Relaxed surfaces of LuAl3C3 (P63/mmc)

Miller indices refer to the conventional cell with roughly a = 3.4 Å, c = 17.1 Å. A slab's termination, or an adsorbate's site, needn't be the most stable one. Unless it was free, the lattice is the bulk crystal's, which may come from another functional.

A (11-20) slab (30 Al, 30 C and 10 Lu atoms), relaxed in r2SCAN:
70
Lattice="5.8677 0 0 0 17.0427 0 0 0 22.0155" pbc="T T F"
Lu 0 0 7.647
C 3.79 4.261 7.617
Lu 0 8.521 7.647
C 2.077 12.782 7.617
C 1.832 1.629 7.685
Al 1.834 4.261 7.687
C 1.832 6.892 7.685
C 4.035 10.151 7.685
Al 4.034 12.782 7.687
C 4.035 15.413 7.685
Al 3.621 2.367 7.777
Al 3.621 6.154 7.777
Al 2.246 10.889 7.777
Al 2.246 14.676 7.777
Lu 2.934 0 9.207
Lu 2.934 8.521 9.207
C 4.845 1.515 9.26
Al 0.918 2.263 9.324
C 0.85 4.261 9.35
Al 4.8 4.261 9.299
Al 0.918 6.258 9.324
C 4.845 7.007 9.26
C 1.023 10.036 9.26
Al 4.95 10.785 9.324
Al 1.068 12.782 9.299
C 5.017 12.782 9.35
Al 4.95 14.779 9.324
C 1.023 15.528 9.26
Lu 0 0 11.008
C 1.89 1.549 11.008
Al 3.81 2.24 11.008
Al 1.875 4.261 11.008
C 3.837 4.261 11.008
Al 3.81 6.281 11.008
C 1.89 6.973 11.008
Lu 0 8.521 11.008
C 3.977 10.07 11.008
Al 2.058 10.761 11.008
C 2.031 12.782 11.008
Al 3.993 12.782 11.008
Al 2.058 14.803 11.008
C 3.977 15.494 11.008
Al 0.918 2.263 12.692
C 0.85 4.261 12.666
Al 4.8 4.261 12.717
Al 0.918 6.258 12.692
Al 4.95 10.785 12.692
Al 1.068 12.782 12.717
C 5.017 12.782 12.666
Al 4.95 14.779 12.692
Lu 2.934 0 12.809
C 4.845 1.515 12.756
C 4.845 7.007 12.756
Lu 2.934 8.521 12.809
C 1.023 10.036 12.756
C 1.023 15.528 12.756
Al 3.621 2.367 14.239
Al 3.621 6.154 14.239
Al 2.246 10.889 14.239
Al 2.246 14.676 14.239
C 1.832 1.629 14.331
Al 1.834 4.261 14.328
C 1.832 6.892 14.331
C 4.035 10.151 14.331
Al 4.034 12.782 14.328
C 4.035 15.413 14.331
Lu 0 0 14.368
C 3.79 4.261 14.399
Lu 0 8.521 14.368
C 2.077 12.782 14.399

A (11-20) slab with H added as an adsorbate (30 Al, 30 C, 1 H and 10 Lu atoms, net moment 0.4 μB), relaxed in r2SCAN with the first 42 atoms held:
71
Lattice="5.8677 0 0 0 17.0427 0 0 0 22.0155" pbc="T T F"
Lu 0 0 6.397
C 1.832 1.629 6.435
Al 1.834 4.261 6.437
C 3.79 4.261 6.367
C 1.832 6.892 6.435
Lu 0 8.521 6.397
C 4.035 10.151 6.435
C 2.077 12.782 6.367
Al 4.034 12.782 6.437
C 4.035 15.413 6.435
Al 3.621 2.367 6.527
Al 3.621 6.154 6.527
Al 2.246 10.889 6.527
Al 2.246 14.676 6.527
Lu 2.934 0 7.957
C 4.845 1.515 8.01
Al 4.8 4.261 8.049
C 4.845 7.007 8.01
Lu 2.934 8.521 7.957
C 1.023 10.036 8.01
Al 1.068 12.782 8.049
C 1.023 15.528 8.01
Al 0.918 2.263 8.074
C 0.85 4.261 8.1
Al 0.918 6.258 8.074
Al 4.95 10.785 8.074
C 5.017 12.782 8.1
Al 4.95 14.779 8.074
Lu 0 0 9.758
C 1.89 1.549 9.758
Al 3.81 2.24 9.758
Al 1.875 4.261 9.758
C 3.837 4.261 9.758
Al 3.81 6.281 9.758
C 1.89 6.973 9.758
Lu 0 8.521 9.758
C 3.977 10.07 9.758
Al 2.058 10.761 9.758
C 2.031 12.782 9.758
Al 3.993 12.782 9.758
Al 2.058 14.803 9.758
C 3.977 15.494 9.758
Al 5.001 14.808 11.349
Al 0.865 2.218 11.376
C 5.02 12.798 11.441
C 4.863 1.422 11.464
C 0.861 4.239 11.452
Al 4.805 4.489 11.482
Al 0.963 6.248 11.508
C 4.83 6.87 11.505
Lu 2.936 8.519 11.547
C 1.045 10.094 11.494
Al 4.954 10.799 11.503
Al 1.093 12.726 11.503
C 1.02 15.564 11.463
Lu 2.95 16.998 11.552
Al 3.792 2.325 12.917
C 1.897 1.725 13.022
Al 3.49 6.126 13.045
C 4.041 9.946 13.037
Al 2.375 10.93 13
Al 3.99 13.285 13.028
C 3.987 15.325 13.003
Al 1.855 3.786 13.071
C 3.764 4.236 13.149
C 1.828 7.082 13.071
Lu 0.009 8.523 13.126
C 2.117 12.808 13.171
Al 2.03 14.777 13.205
Lu 0.024 16.909 13.17
H 1.168 15.596 14.372

A (11-20) slab with H added as an adsorbate (30 Al, 30 C, 1 H and 10 Lu atoms, net moment 1 μB), relaxed in r2SCAN with the first 42 atoms held:
71
Lattice="5.8677 0 0 0 17.0427 0 0 0 22.0155" pbc="T T F"
Lu 0 0 6.397
C 1.832 1.629 6.435
Al 1.834 4.261 6.437
C 3.79 4.261 6.367
C 1.832 6.892 6.435
Lu 0 8.521 6.397
C 4.035 10.151 6.435
C 2.077 12.782 6.367
Al 4.034 12.782 6.437
C 4.035 15.413 6.435
Al 3.621 2.367 6.527
Al 3.621 6.154 6.527
Al 2.246 10.889 6.527
Al 2.246 14.676 6.527
Lu 2.934 0 7.957
C 4.845 1.515 8.01
Al 4.8 4.261 8.049
C 4.845 7.007 8.01
Lu 2.934 8.521 7.957
C 1.023 10.036 8.01
Al 1.068 12.782 8.049
C 1.023 15.528 8.01
Al 0.918 2.263 8.074
C 0.85 4.261 8.1
Al 0.918 6.258 8.074
Al 4.95 10.785 8.074
C 5.017 12.782 8.1
Al 4.95 14.779 8.074
Lu 0 0 9.758
C 1.89 1.549 9.758
Al 3.81 2.24 9.758
Al 1.875 4.261 9.758
C 3.837 4.261 9.758
Al 3.81 6.281 9.758
C 1.89 6.973 9.758
Lu 0 8.521 9.758
C 3.977 10.07 9.758
Al 2.058 10.761 9.758
C 2.031 12.782 9.758
Al 3.993 12.782 9.758
Al 2.058 14.803 9.758
C 3.977 15.494 9.758
Al 0.858 6.267 11.344
Al 5.004 14.793 11.356
C 4.818 1.627 11.536
Al 0.977 2.263 11.509
Al 4.796 4.016 11.489
C 0.852 4.261 11.452
C 4.878 7.09 11.463
Lu 2.949 8.524 11.531
C 1.037 10.112 11.482
Al 4.916 10.788 11.474
Al 1.086 12.567 11.485
C 5.018 12.773 11.454
C 0.984 15.597 11.467
Lu 2.93 17.032 11.556
Al 3.792 6.192 12.922
C 1.887 6.776 13
Al 3.983 13.254 13.033
Al 2.047 14.704 12.96
C 3.962 15.282 13.003
Lu 5.833 0.052 13.111
C 1.813 1.392 13.09
Al 3.452 2.394 13.07
Al 1.846 4.731 13.062
Lu 0.115 8.55 13.131
C 4.003 9.948 13.086
C 3.754 4.28 13.16
Al 2.177 10.835 13.199
C 2.096 12.782 13.166
H 4.43 10.268 14.06

A (11-20) slab (30 Al, 30 C and 10 Lu atoms), relaxed in r2SCAN with the first 42 atoms held:
70
Lattice="5.8677 0 0 0 17.0427 0 0 0 22.0155" pbc="T T F"
Lu 0 0 6.397
C 1.832 1.629 6.435
Al 1.834 4.261 6.437
C 3.79 4.261 6.367
C 1.832 6.892 6.435
Lu 0 8.521 6.397
C 4.035 10.151 6.435
C 2.077 12.782 6.367
Al 4.034 12.782 6.437
C 4.035 15.413 6.435
Al 3.621 2.367 6.527
Al 3.621 6.154 6.527
Al 2.246 10.889 6.527
Al 2.246 14.676 6.527
Lu 2.934 0 7.957
C 4.845 1.515 8.01
Al 4.8 4.261 8.049
C 4.845 7.007 8.01
Lu 2.934 8.521 7.957
C 1.023 10.036 8.01
Al 1.068 12.782 8.049
C 1.023 15.528 8.01
Al 0.918 2.263 8.074
C 0.85 4.261 8.1
Al 0.918 6.258 8.074
Al 4.95 10.785 8.074
C 5.017 12.782 8.1
Al 4.95 14.779 8.074
Lu 0 0 9.758
C 1.89 1.549 9.758
Al 3.81 2.24 9.758
Al 1.875 4.261 9.758
C 3.837 4.261 9.758
Al 3.81 6.281 9.758
C 1.89 6.973 9.758
Lu 0 8.521 9.758
C 3.977 10.07 9.758
Al 2.058 10.761 9.758
C 2.031 12.782 9.758
Al 3.993 12.782 9.758
Al 2.058 14.803 9.758
C 3.977 15.494 9.758
Al 0.863 6.267 11.358
Al 5.005 14.79 11.358
C 4.821 1.617 11.531
Al 0.977 2.264 11.508
Al 4.799 4.023 11.488
C 0.855 4.257 11.451
C 4.879 7.076 11.469
C 1.047 10.138 11.533
Al 4.89 10.786 11.509
Al 1.068 12.549 11.487
C 5.01 12.779 11.453
C 0.989 15.599 11.469
Lu 2.935 8.515 11.551
Lu 2.934 17.036 11.55
Al 3.789 6.179 12.93
Al 2.077 14.704 12.932
C 1.891 6.76 13.012
C 3.976 15.284 13.012
Lu 5.837 0.055 13.107
C 1.818 1.392 13.086
Al 3.459 2.39 13.065
Al 1.846 4.721 13.069
Lu 0.03 8.575 13.109
C 4.053 9.911 13.089
Al 2.413 10.914 13.062
Al 4.022 13.248 13.071
C 3.759 4.269 13.16
C 2.11 12.792 13.159

A (11-20) slab (30 Al, 30 C and 10 Lu atoms), relaxed in HSE06+D4 with the first 42 atoms held:
70
Lattice="5.8677 0 0 0 17.0427 0 0 0 22.0155" pbc="T T F"
Lu 0 0 6.397
C 1.832 1.629 6.435
Al 1.834 4.261 6.437
C 3.79 4.261 6.367
C 1.832 6.892 6.435
Lu 0 8.521 6.397
C 4.035 10.151 6.435
C 2.077 12.782 6.367
Al 4.034 12.782 6.437
C 4.035 15.413 6.435
Al 3.621 2.367 6.527
Al 3.621 6.154 6.527
Al 2.246 10.889 6.527
Al 2.246 14.676 6.527
Lu 2.934 0 7.957
C 4.845 1.515 8.01
Al 4.8 4.261 8.049
C 4.845 7.007 8.01
Lu 2.934 8.521 7.957
C 1.023 10.036 8.01
Al 1.068 12.782 8.049
C 1.023 15.528 8.01
Al 0.918 2.263 8.074
C 0.85 4.261 8.1
Al 0.918 6.258 8.074
Al 4.95 10.785 8.074
C 5.017 12.782 8.1
Al 4.95 14.779 8.074
Lu 0 0 9.758
C 1.89 1.549 9.758
Al 3.81 2.24 9.758
Al 1.875 4.261 9.758
C 3.837 4.261 9.758
Al 3.81 6.281 9.758
C 1.89 6.973 9.758
Lu 0 8.521 9.758
C 3.977 10.07 9.758
Al 2.058 10.761 9.758
C 2.031 12.782 9.758
Al 3.993 12.782 9.758
Al 2.058 14.803 9.758
C 3.977 15.494 9.758
Al 0.863 6.263 11.342
Al 5.005 14.785 11.342
C 0.853 4.254 11.435
C 5.014 12.775 11.435
C 4.819 1.613 11.516
Al 0.975 2.262 11.49
Al 4.805 4.033 11.466
C 4.881 7.073 11.454
Lu 2.933 8.512 11.53
C 1.049 10.136 11.516
Al 4.893 10.784 11.49
Al 1.062 12.554 11.466
C 0.987 15.595 11.454
Lu 2.935 17.034 11.53
Al 3.783 6.168 12.88
Al 2.085 14.69 12.879
Al 3.453 2.395 13.007
Al 1.852 4.719 13.037
C 1.893 6.75 12.994
Al 2.417 10.918 13.008
Al 4.017 13.24 13.038
C 3.975 15.272 12.994
Lu 5.843 0.055 13.103
C 1.82 1.394 13.066
C 3.762 4.267 13.13
Lu 0.025 8.577 13.103
C 4.049 9.914 13.066
C 2.106 12.789 13.13

A (11-20) slab with H added as an adsorbate (30 Al, 30 C, 1 H and 10 Lu atoms, net moment 1 μB), relaxed in HSE06+D4 with the first 42 atoms held:
71
Lattice="5.8677 0 0 0 17.0427 0 0 0 22.0155" pbc="T T F"
Lu 0 0 6.397
C 1.832 1.629 6.435
Al 1.834 4.261 6.437
C 3.79 4.261 6.367
C 1.832 6.892 6.435
Lu 0 8.521 6.397
C 4.035 10.151 6.435
C 2.077 12.782 6.367
Al 4.034 12.782 6.437
C 4.035 15.413 6.435
Al 3.621 2.367 6.527
Al 3.621 6.154 6.527
Al 2.246 10.889 6.527
Al 2.246 14.676 6.527
Lu 2.934 0 7.957
C 4.845 1.515 8.01
Al 4.8 4.261 8.049
C 4.845 7.007 8.01
Lu 2.934 8.521 7.957
C 1.023 10.036 8.01
Al 1.068 12.782 8.049
C 1.023 15.528 8.01
Al 0.918 2.263 8.074
C 0.85 4.261 8.1
Al 0.918 6.258 8.074
Al 4.95 10.785 8.074
C 5.017 12.782 8.1
Al 4.95 14.779 8.074
Lu 0 0 9.758
C 1.89 1.549 9.758
Al 3.81 2.24 9.758
Al 1.875 4.261 9.758
C 3.837 4.261 9.758
Al 3.81 6.281 9.758
C 1.89 6.973 9.758
Lu 0 8.521 9.758
C 3.977 10.07 9.758
Al 2.058 10.761 9.758
C 2.031 12.782 9.758
Al 3.993 12.782 9.758
Al 2.058 14.803 9.758
C 3.977 15.494 9.758
Al 0.857 6.264 11.327
Al 5.007 14.787 11.339
C 0.848 4.257 11.436
C 4.878 7.083 11.448
C 5.024 12.769 11.435
C 4.816 1.622 11.519
Al 0.972 2.261 11.491
Al 4.8 4.025 11.468
Lu 2.95 8.529 11.513
C 1.037 10.108 11.462
Al 4.918 10.786 11.456
Al 1.083 12.563 11.466
C 0.983 15.593 11.453
Lu 2.932 17.028 11.536
Al 3.781 6.178 12.869
Al 2.059 14.689 12.906
Al 3.443 2.4 13.013
Al 1.847 4.73 13.032
C 1.887 6.766 12.981
Al 3.982 13.246 13
C 3.962 15.271 12.983
Lu 5.836 0.052 13.103
C 1.813 1.394 13.069
C 3.753 4.277 13.13
Lu 0.118 8.546 13.127
C 4.006 9.953 13.067
C 2.097 12.781 13.137
Al 2.177 10.835 13.162
H 4.424 10.298 14.036
